Relaxed structures: I41/amd YPO4(100) on I-42d CdSnAs2(101)

2 cells of YPO4(100) on 2 of CdSnAs2(101), with [001] along [010]; the film is strained by +1.7% and −1.9% in the plane and −0.1% along its normal. The learned potential PET-MAD placed the film on the substrate, for up to three pairs of terminations. DFT then relaxed up to 6 Å on each side of the interface, with the rest of the substrate held and the rest of the film rigid, and the same atoms of each slab alone.

The interface (40 As, 20 Cd, 96 O, 24 P, 20 Sn and 24 Y atoms), relaxed in r2SCAN+rVV10:
224
Lattice="6.1211 0 0 0 13.4611 0 0 0 61.44" pbc="T T F"
As 1.148 8.456 6.577
Cd 3.025 6.881 7.126
Cd 2.562 10.242 7.892
As 1.318 12.565 8.026
As 4.818 5.41 8.17
Sn 0.035 7.612 8.782
As 1.47 3.097 9.175
Sn 2.725 0.868 9.293
As 4.593 9.656 9.477
Sn 3.098 4.95 10.133
Sn 6.073 11.713 10.111
As 1.562 6.989 10.842
As 4.674 0.35 10.881
Cd 0.124 2.456 11.418
Cd 3.043 9.055 11.528
As 4.587 4.358 12.198
As 1.493 11.103 12.166
Cd 0 6.389 12.861
Cd 3.061 13.119 12.861
As 1.53 1.701 13.567
As 4.591 8.432 13.567
Sn 3.061 3.719 14.224
Sn 0 10.45 14.224
As 1.558 5.75 14.905
As 4.618 12.48 14.905
Sn 0 1.05 15.586
Sn 3.061 7.78 15.586
As 4.591 3.068 16.243
As 1.53 9.799 16.243
Cd 0 5.111 16.949
Cd 3.061 11.842 16.949
As 1.503 0.411 17.631
As 4.563 7.142 17.631
Cd 3.061 2.442 18.312
Cd 0 9.172 18.312
As 1.53 4.485 19.018
As 4.591 11.215 19.018
Sn 3.061 6.503 19.675
Sn 0 13.233 19.675
As 4.618 1.803 20.357
As 1.558 8.533 20.357
Sn 0 3.833 21.038
Sn 3.061 10.564 21.038
As 4.591 5.851 21.695
As 1.53 12.582 21.695
Cd 3.061 1.164 22.401
Cd 0 7.894 22.401
As 1.503 3.194 23.082
As 4.563 9.925 23.082
Cd 3.061 5.225 23.764
Cd 0 11.956 23.764
As 4.591 0.537 24.47
As 1.53 7.268 24.47
Sn 0 2.555 25.127
Sn 3.061 9.286 25.127
As 4.618 4.586 25.808
As 1.558 11.317 25.808
Sn 0 6.617 26.49
Sn 3.061 13.347 26.49
As 1.53 1.904 27.147
As 4.591 8.635 27.147
Cd 3.061 3.947 27.853
Cd 0 10.678 27.853
As 1.528 6.013 28.501
As 4.506 12.645 28.573
Cd 0.001 1.168 29.158
Cd 3.19 7.917 29.33
As 4.707 3.3 29.769
As 1.59 10.005 29.914
Sn 0.028 5.375 30.538
Sn 3.031 12.072 30.684
As 1.497 0.631 31.249
As 4.53 7.215 31.581
Sn 5.811 9.443 31.558
Sn 3.046 2.723 31.687
As 1.863 4.951 32.354
As 4.397 11.238 32.8
Cd 5.853 0.009 33.107
Cd 0.139 3.591 33.65
As 4.243 2.014 33.824
O 0.983 9.044 35.286
O 0.56 12.498 35.284
O 0.964 2.324 35.444
O 0.509 5.569 35.354
O 2.545 6.843 36.37
O 5.094 7.857 36.409
P 6.115 9.035 36.429
O 5.1 10.215 36.431
O 2.553 11.228 36.37
P 1.555 12.416 36.439
O 2.574 0.119 36.492
O 2.572 4.491 36.478
P 1.546 5.656 36.466
Y 2.973 9.041 36.521
Y 4.665 12.4 36.545
Y 3.059 2.3 36.552
Y 4.664 5.673 36.599
O 5.183 1.105 36.697
P 0.032 2.301 36.656
O 5.171 3.495 36.699
O 0.669 5.724 37.749
O 0.904 9.024 37.702
O 0.645 12.34 37.696
O 1.025 2.296 37.833
O 3.62 9.019 38.735
O 4.074 12.365 38.743
O 3.649 2.292 38.771
O 4.063 5.685 38.754
O 2.137 0.107 39.94
O 5.569 7.828 39.934
Y 1.525 9.022 39.943
P 4.593 9.021 39.939
O 5.568 10.215 39.934
Y 0.054 12.387 39.942
O 5.592 1.094 39.967
Y 1.576 2.289 39.994
P 4.621 2.29 39.959
O 5.591 3.487 39.968
O 2.134 4.473 39.953
Y 0.051 5.655 39.961
P 3.101 5.668 39.963
O 2.13 6.862 39.973
O 2.135 11.184 39.95
P 3.111 12.377 39.95
O 3.66 2.289 41.161
O 4.059 5.656 41.161
O 3.66 9.02 41.161
O 4.059 12.387 41.161
O 0.999 2.29 42.182
O 0.599 5.655 42.182
O 0.999 9.021 42.182
O 0.599 12.386 42.182
O 2.527 0.118 43.386
O 5.191 1.098 43.386
P 0.042 2.291 43.385
Y 3.099 2.29 43.385
O 5.191 3.482 43.384
O 2.529 4.463 43.384
P 1.556 5.655 43.385
Y 4.621 5.655 43.385
O 2.527 6.848 43.386
O 5.191 7.829 43.386
P 0.042 9.021 43.385
Y 3.099 9.021 43.385
O 5.191 10.213 43.384
O 2.529 11.194 43.384
P 1.556 12.386 43.385
Y 4.621 12.386 43.385
O 0.999 2.291 44.588
O 0.6 5.655 44.589
O 0.999 9.021 44.588
O 0.6 12.385 44.589
O 3.66 2.29 45.609
O 4.059 5.655 45.609
O 3.66 9.021 45.609
O 4.059 12.386 45.609
O 2.13 0.117 46.811
O 5.589 1.098 46.811
Y 1.56 2.29 46.812
P 4.617 2.29 46.812
O 5.588 3.483 46.813
O 2.131 4.463 46.813
Y 0.038 5.655 46.812
P 3.103 5.656 46.812
O 2.13 6.847 46.811
O 5.589 7.829 46.811
Y 1.56 9.021 46.812
P 4.617 9.021 46.812
O 5.588 10.214 46.813
O 2.131 11.194 46.813
Y 0.038 12.386 46.812
P 3.103 12.386 46.812
O 3.66 2.289 48.016
O 4.059 5.656 48.016
O 3.66 9.02 48.016
O 4.059 12.387 48.016
O 0.999 2.29 49.036
O 0.599 5.655 49.036
O 0.999 9.021 49.036
O 0.599 12.386 49.036
O 2.517 0.119 50.244
O 5.201 1.097 50.243
P 0.051 2.291 50.245
Y 3.118 2.291 50.248
O 5.2 3.483 50.241
O 2.519 4.463 50.242
P 1.546 5.655 50.246
Y 4.601 5.656 50.248
O 2.517 6.85 50.244
O 5.201 7.827 50.243
P 0.051 9.021 50.245
Y 3.118 9.021 50.248
O 5.2 10.214 50.241
O 2.519 11.193 50.242
P 1.546 12.386 50.246
Y 4.601 12.386 50.248
O 1.02 2.294 51.445
O 0.576 5.654 51.444
O 1.02 9.024 51.445
O 0.576 12.384 51.444
O 3.744 2.291 52.451
O 3.975 5.655 52.452
O 3.744 9.022 52.451
O 3.975 12.386 52.452
Y 1.659 2.291 53.617
Y 6.057 5.656 53.62
Y 1.659 9.021 53.617
Y 6.057 12.386 53.62
P 4.635 2.291 53.741
P 3.082 5.655 53.74
P 4.635 9.021 53.741
P 3.082 12.386 53.74
O 2.06 0.099 53.752
O 5.658 1.117 53.751
O 5.656 3.465 53.755
O 2.061 4.481 53.753
O 2.06 6.829 53.752
O 5.658 7.847 53.751
O 5.656 10.196 53.755
O 2.061 11.212 53.753
O 3.626 2.288 54.858
O 4.09 5.657 54.857
O 3.626 9.018 54.858
O 4.09 12.387 54.857

The strained slab of I41/amd YPO4(100) alone (96 O, 24 P and 24 Y atoms), relaxed in r2SCAN+rVV10:
144
Lattice="6.1211 0 0 0 13.4611 0 0 0 33.6" pbc="T T F"
O 1.039 2.281 7.042
O 0.57 5.645 7.042
O 1.039 9.011 7.042
O 0.57 12.376 7.042
O 2.603 0.09 8.143
O 5.127 1.105 8.143
O 5.127 3.455 8.144
O 2.603 4.471 8.144
O 2.603 6.821 8.143
O 5.127 7.836 8.143
O 5.127 10.186 8.144
O 2.603 11.202 8.144
P 0.028 2.28 8.16
P 1.58 5.646 8.16
P 0.028 9.011 8.16
P 1.581 12.376 8.16
Y 3.004 2.281 8.279
Y 4.726 5.646 8.279
Y 3.004 9.011 8.279
Y 4.726 12.376 8.279
O 0.916 2.28 9.449
O 0.693 5.646 9.45
O 0.916 9.011 9.449
O 0.693 12.377 9.449
O 3.643 2.28 10.453
O 4.087 5.646 10.453
O 3.643 9.011 10.453
O 4.087 12.377 10.453
O 2.146 0.111 11.654
O 5.584 1.085 11.654
Y 1.545 2.28 11.655
P 4.613 2.28 11.654
O 5.584 3.476 11.654
O 2.146 4.45 11.654
Y 0.065 5.646 11.655
P 3.118 5.646 11.655
O 2.146 6.841 11.654
O 5.584 7.816 11.654
Y 1.545 9.011 11.655
P 4.613 9.011 11.654
O 5.584 10.206 11.653
O 2.146 11.181 11.654
Y 0.065 12.376 11.655
P 3.118 12.377 11.655
O 3.666 2.28 12.862
O 4.065 5.646 12.862
O 3.666 9.01 12.862
O 4.065 12.377 12.862
O 1.005 2.28 13.883
O 0.605 5.645 13.883
O 1.005 9.011 13.883
O 0.605 12.376 13.883
O 2.533 0.108 15.087
O 5.197 1.088 15.087
P 0.048 2.281 15.086
Y 3.104 2.28 15.086
O 5.196 3.472 15.085
O 2.534 4.453 15.085
P 1.562 5.645 15.086
Y 4.626 5.646 15.086
O 2.533 6.839 15.087
O 5.197 7.819 15.087
P 0.048 9.011 15.086
Y 3.104 9.011 15.086
O 5.196 10.203 15.085
O 2.534 11.184 15.085
P 1.562 12.376 15.086
Y 4.626 12.376 15.086
O 1.004 2.281 16.29
O 0.605 5.645 16.29
O 1.004 9.011 16.29
O 0.605 12.375 16.29
O 3.665 2.28 17.31
O 4.065 5.646 17.31
O 3.665 9.011 17.31
O 4.065 12.376 17.31
O 2.135 0.107 18.512
O 5.595 1.088 18.512
Y 1.566 2.28 18.514
P 4.622 2.28 18.514
O 5.593 3.473 18.515
O 2.136 4.454 18.515
Y 0.044 5.646 18.514
P 3.108 5.646 18.514
O 2.135 6.837 18.512
O 5.595 7.819 18.512
Y 1.566 9.011 18.514
P 4.622 9.011 18.514
O 5.593 10.204 18.515
O 2.136 11.184 18.515
Y 0.044 12.376 18.514
P 3.108 12.377 18.514
O 3.666 2.28 19.717
O 4.065 5.646 19.717
O 3.666 9.01 19.717
O 4.065 12.377 19.717
O 1.005 2.28 20.737
O 0.605 5.645 20.738
O 1.005 9.011 20.737
O 0.605 12.376 20.738
O 2.523 0.109 21.945
O 5.207 1.087 21.945
P 0.057 2.281 21.946
Y 3.123 2.281 21.95
O 5.206 3.474 21.942
O 2.525 4.453 21.943
P 1.552 5.645 21.947
Y 4.606 5.646 21.949
O 2.523 6.84 21.945
O 5.207 7.818 21.945
P 0.057 9.011 21.946
Y 3.123 9.011 21.95
O 5.206 10.204 21.942
O 2.525 11.183 21.943
P 1.552 12.376 21.947
Y 4.606 12.377 21.949
O 1.025 2.284 23.146
O 0.582 5.644 23.146
O 1.025 9.014 23.146
O 0.582 12.374 23.146
O 3.749 2.281 24.152
O 3.981 5.645 24.153
O 3.749 9.012 24.152
O 3.981 12.376 24.153
Y 1.665 2.281 25.318
Y 6.063 5.646 25.321
Y 1.665 9.011 25.318
Y 6.063 12.376 25.321
P 4.641 2.281 25.442
P 3.087 5.646 25.441
P 4.641 9.011 25.442
P 3.087 12.376 25.441
O 2.066 0.089 25.453
O 5.663 1.107 25.452
O 5.662 3.455 25.456
O 2.066 4.471 25.455
O 2.066 6.819 25.453
O 5.663 7.838 25.452
O 5.662 10.186 25.456
O 2.066 11.202 25.455
O 3.631 2.278 26.559
O 4.096 5.647 26.558
O 3.631 9.008 26.559
O 4.096 12.377 26.558
